Relaxed structures: F-43m GaAs(111)A on P63/mmc InSe(0001)

4 cells of GaAs(111)A on 4 of InSe(0001), with [10-1] along [11-20]; the film is strained by +0.8% and +0.8% in the plane and −0.2% along its normal. The learned potential PET-MAD placed the film on the substrate, for up to three pairs of terminations. DFT then relaxed up to 6 Å on each side of the interface, with the rest of the substrate held and the rest of the film rigid, and the same atoms of each slab alone.

The interface (28 As, 28 Ga, 24 In and 24 Se atoms), relaxed in r2SCAN+rVV10:
104
Lattice="8.0513 0 0 -4.0256 6.9726 0 0 0 60.48" pbc="T T F"
Se 0.006 2.33 7.193
Se 4.032 2.33 7.193
Se -2.006 5.816 7.193
Se 2.019 5.816 7.193
In 2.019 1.17 8.463
In 6.044 1.17 8.463
In 0.006 4.656 8.463
In 4.032 4.656 8.463
In 2.013 1.162 11.261
In 6.038 1.162 11.261
In 0 4.648 11.261
In 4.026 4.648 11.261
Se 0 2.324 12.528
Se 4.026 2.324 12.528
Se -2.013 5.81 12.528
Se 2.013 5.81 12.528
Se 2.013 1.162 15.657
Se 6.038 1.162 15.657
Se 0 4.648 15.657
Se 4.026 4.648 15.657
In 0 2.324 16.925
In 4.026 2.324 16.925
In -2.013 5.81 16.925
In 2.013 5.81 16.925
In 0 2.324 19.716
In 4.026 2.324 19.716
In -2.013 5.81 19.716
In 2.013 5.81 19.716
Se 2.013 1.162 20.983
Se 6.038 1.162 20.983
Se 0 4.648 20.983
Se 4.026 4.648 20.983
Se 0 2.324 24.113
Se 4.026 2.324 24.113
Se -2.013 5.81 24.113
Se 2.013 5.81 24.113
In 2.011 1.163 25.371
In 6.037 1.162 25.374
In -0.001 4.65 25.375
In 4.023 4.65 25.375
In 6.034 1.114 28.158
In 2.01 1.16 28.159
In 0.037 4.671 28.158
In 3.979 4.672 28.159
Se -0.011 2.327 29.399
Se 4.032 2.328 29.401
Se -2.016 5.798 29.402
Se 2.009 5.81 29.484
Ga -0.128 2.389 32.388
Ga 4.178 2.411 32.388
Ga -2.02 5.621 32.388
As 6.054 0.89 32.545
As 0.235 4.756 32.544
As 3.76 4.792 32.538
As 2.031 1.142 32.613
Ga 6.048 1.147 35.019
Ga 0.01 4.635 35.019
Ga 4.021 4.643 35.013
Ga 2.023 1.147 35.099
As 2.019 3.48 35.868
As 6.041 3.476 35.85
As 0.019 6.952 35.866
As 4.027 6.957 35.868
Ga -1.99 3.465 38.309
Ga 2.036 3.465 38.309
Ga -4.002 6.951 38.309
Ga 0.023 6.951 38.309
As 0.023 2.302 39.115
As 4.048 2.302 39.115
As -1.99 5.788 39.115
As 2.036 5.788 39.115
Ga 0.023 2.303 41.563
Ga 4.049 2.303 41.563
Ga -1.99 5.789 41.563
Ga 2.036 5.789 41.563
As 2.036 1.14 42.369
As 6.061 1.14 42.369
As 0.023 4.626 42.369
As 4.049 4.626 42.369
Ga 2.036 1.14 44.817
Ga 6.062 1.14 44.817
Ga 0.023 4.627 44.817
Ga 4.049 4.627 44.817
As -1.99 3.464 45.623
As 2.036 3.464 45.623
As -4.003 6.951 45.623
As 0.023 6.951 45.623
Ga -1.99 3.465 48.071
Ga 2.036 3.465 48.071
Ga -4.002 6.951 48.071
Ga 0.023 6.951 48.071
As 4.048 2.31 48.807
As -1.997 5.786 48.805
As 2.042 5.785 48.809
As 0.023 2.301 49.057
Ga 4.045 2.464 51.228
Ga -2.135 5.71 51.227
Ga 2.166 5.712 51.231
Ga 0.012 2.303 51.691
As 2.146 1.075 52.098
As 5.939 1.071 52.108
As 0.015 4.763 52.094
As 4.04 4.626 52.333
Ga 0.011 6.946 53.314

The strained slab of F-43m GaAs(111)A alone (28 As and 28 Ga atoms), relaxed in r2SCAN+rVV10:
56
Lattice="8.0513 0 0 -4.0256 6.9726 0 0 0 34.56" pbc="T T F"
As 6.047 0.887 6.92
Ga -0.15 2.398 6.871
Ga 4.181 2.415 6.869
As 0.231 4.758 6.919
As 3.757 4.791 6.913
Ga -2.025 5.612 6.869
As 2.02 1.146 6.982
Ga 6.04 1.149 9.406
Ga 0.004 4.64 9.406
Ga 4.015 4.646 9.401
Ga 2.015 1.153 9.484
As 6.035 3.48 10.25
As 2.013 3.486 10.261
As 0.01 6.958 10.26
As 4.019 6.961 10.261
Ga -2.007 3.475 12.705
Ga 2.019 3.475 12.705
Ga -4.02 6.962 12.705
Ga 0.006 6.962 12.705
As 0.006 2.313 13.511
As 4.031 2.313 13.511
As -2.007 5.799 13.511
As 2.018 5.799 13.511
Ga 0.006 2.313 15.959
Ga 4.032 2.313 15.959
Ga -2.007 5.8 15.959
Ga 2.019 5.8 15.959
As 2.018 1.151 16.765
As 6.044 1.151 16.765
As 0.006 4.637 16.765
As 4.031 4.637 16.765
Ga 2.019 1.151 19.213
Ga 6.044 1.151 19.213
Ga 0.006 4.638 19.213
Ga 4.032 4.638 19.213
As -2.007 3.475 20.019
As 2.018 3.475 20.019
As -4.02 6.962 20.019
As 0.006 6.962 20.019
Ga -2.007 3.475 22.467
Ga 2.019 3.475 22.467
Ga -4.02 6.962 22.467
Ga 0.006 6.962 22.467
As 4.031 2.32 23.203
As -2.014 5.797 23.201
As 2.025 5.796 23.205
As 0.006 2.312 23.452
Ga 4.028 2.474 25.624
Ga -2.152 5.721 25.623
Ga 2.149 5.723 25.626
Ga -0.005 2.314 26.086
As 2.129 1.086 26.494
As 5.922 1.082 26.504
As -0.002 4.774 26.49
As 4.023 4.637 26.729
Ga -0.006 6.957 27.709

The interface (28 As, 28 Ga, 24 In and 24 Se atoms), relaxed in r2SCAN+rVV10:
104
Lattice="8.0513 0 0 -4.0256 6.9726 0 0 0 60.48" pbc="T T F"
Se 0.006 2.33 6.884
Se 4.032 2.33 6.884
Se -2.006 5.816 6.884
Se 2.019 5.816 6.884
In 2.019 1.17 8.153
In 6.044 1.17 8.153
In 0.006 4.656 8.153
In 4.032 4.656 8.153
In 2.013 1.162 10.951
In 6.038 1.162 10.951
In 0 4.648 10.951
In 4.026 4.648 10.951
Se 0 2.324 12.218
Se 4.026 2.324 12.218
Se -2.013 5.81 12.218
Se 2.013 5.81 12.218
Se 2.013 1.162 15.347
Se 6.038 1.162 15.347
Se 0 4.648 15.347
Se 4.026 4.648 15.347
In 0 2.324 16.615
In 4.026 2.324 16.615
In -2.013 5.81 16.615
In 2.013 5.81 16.615
In 0 2.324 19.406
In 4.026 2.324 19.406
In -2.013 5.81 19.406
In 2.013 5.81 19.406
Se 2.013 1.162 20.674
Se 6.038 1.162 20.674
Se 0 4.648 20.674
Se 4.026 4.648 20.674
Se 0 2.324 23.803
Se 4.026 2.324 23.803
Se -2.013 5.81 23.803
Se 2.013 5.81 23.803
In 2.01 1.163 25.03
In 6.036 1.161 25.076
In 0 4.651 25.077
In 4.022 4.65 25.077
In 2.027 1.148 27.77
In 6.045 1.149 27.874
In 0.011 4.644 27.874
In 4.022 4.647 27.875
Se 0.051 2.291 29.091
Se 3.996 2.296 29.099
Se -2.007 5.842 29.101
Se 2.017 5.805 29.177
As 6.02 3.484 31.244
Ga 6.018 1.511 32.952
Ga -0.325 4.469 32.952
Ga 4.335 4.454 32.96
Ga 1.999 1.154 33.48
As 2.002 3.561 33.672
As 0.063 6.921 33.671
As 3.941 6.921 33.672
As 6.035 3.473 34.409
Ga 2.02 3.491 36.241
Ga 0.033 6.937 36.245
Ga 4.01 6.939 36.241
Ga 6.048 3.464 36.7
As 0.01 2.301 37.161
As 4.036 2.301 37.161
As -2.003 5.788 37.161
As 2.023 5.788 37.161
Ga 0.01 2.302 39.609
Ga 4.036 2.302 39.609
Ga -2.002 5.788 39.609
Ga 2.023 5.788 39.609
As 2.023 1.139 40.415
As 6.049 1.139 40.415
As 0.01 4.626 40.415
As 4.036 4.626 40.415
Ga 2.023 1.14 42.863
Ga 6.049 1.14 42.863
Ga 0.01 4.626 42.863
Ga 4.036 4.626 42.863
As 2.023 3.464 43.669
As 6.048 3.464 43.669
As 0.01 6.95 43.669
As 4.036 6.95 43.669
Ga 2.023 3.464 46.117
Ga 6.049 3.464 46.117
Ga 0.01 6.95 46.117
Ga 4.036 6.95 46.117
As 0.01 2.301 46.922
As 4.036 2.301 46.922
As -2.003 5.788 46.922
As 2.023 5.788 46.922
Ga 0.005 2.301 49.376
Ga 4.029 2.318 49.38
Ga -2.026 5.778 49.38
Ga 2.032 5.779 49.381
As 2.035 1.127 50.191
As 6.025 1.129 50.191
As 0.003 4.646 50.192
As 4.029 4.624 50.167
Ga 1.597 1.378 52.599
Ga 6.468 1.384 52.599
Ga 0.002 4.135 52.6
Ga 4.024 4.625 52.619
As 2.062 3.487 53.686
As 5.991 3.49 53.682
As 4.029 6.894 53.687

The strained slab of F-43m GaAs(111)A alone (28 As and 28 Ga atoms), relaxed in r2SCAN+rVV10:
56
Lattice="8.0513 0 0 -4.0256 6.9726 0 0 0 35.84" pbc="T T F"
As -0.012 2.307 6.683
Ga 1.768 1.28 8.267
Ga 6.262 1.262 8.273
Ga 0.004 4.369 8.272
As -0.01 6.955 8.796
Ga 4.044 4.614 9.199
As -1.976 3.442 9.426
As 2.001 3.459 9.407
As 4.023 6.961 9.407
Ga 0.003 6.949 11.511
Ga 2.03 3.472 11.833
Ga 6.026 3.472 11.845
Ga 4.028 6.932 11.833
As 0.004 2.3 12.566
As 4.029 2.3 12.566
As -2.009 5.787 12.566
As 2.017 5.787 12.566
Ga 0.004 2.301 15.014
Ga 4.03 2.301 15.014
Ga -2.009 5.787 15.014
Ga 2.017 5.787 15.014
As 2.017 1.138 15.82
As 6.042 1.138 15.82
As 0.004 4.624 15.82
As 4.029 4.624 15.82
Ga 2.017 1.138 18.268
Ga 6.043 1.138 18.268
Ga 0.004 4.625 18.268
Ga 4.03 4.625 18.268
As 2.017 3.462 19.074
As 6.042 3.462 19.074
As 0.004 6.949 19.074
As 4.029 6.949 19.074
Ga 2.017 3.463 21.522
Ga 6.043 3.463 21.522
Ga 0.004 6.949 21.522
Ga 4.03 6.949 21.522
As 0.004 2.3 22.328
As 4.029 2.3 22.328
As -2.009 5.787 22.328
As 2.017 5.787 22.328
Ga -0.001 2.3 24.781
Ga 4.023 2.317 24.786
Ga -2.032 5.777 24.786
Ga 2.026 5.777 24.787
As 2.029 1.126 25.597
As 6.019 1.128 25.597
As -0.003 4.645 25.598
As 4.023 4.623 25.573
Ga 1.59 1.376 28.004
Ga 6.461 1.383 28.005
Ga -0.004 4.134 28.005
Ga 4.017 4.623 28.025
As 2.056 3.486 29.092
As 5.985 3.488 29.088
As 4.022 6.893 29.092
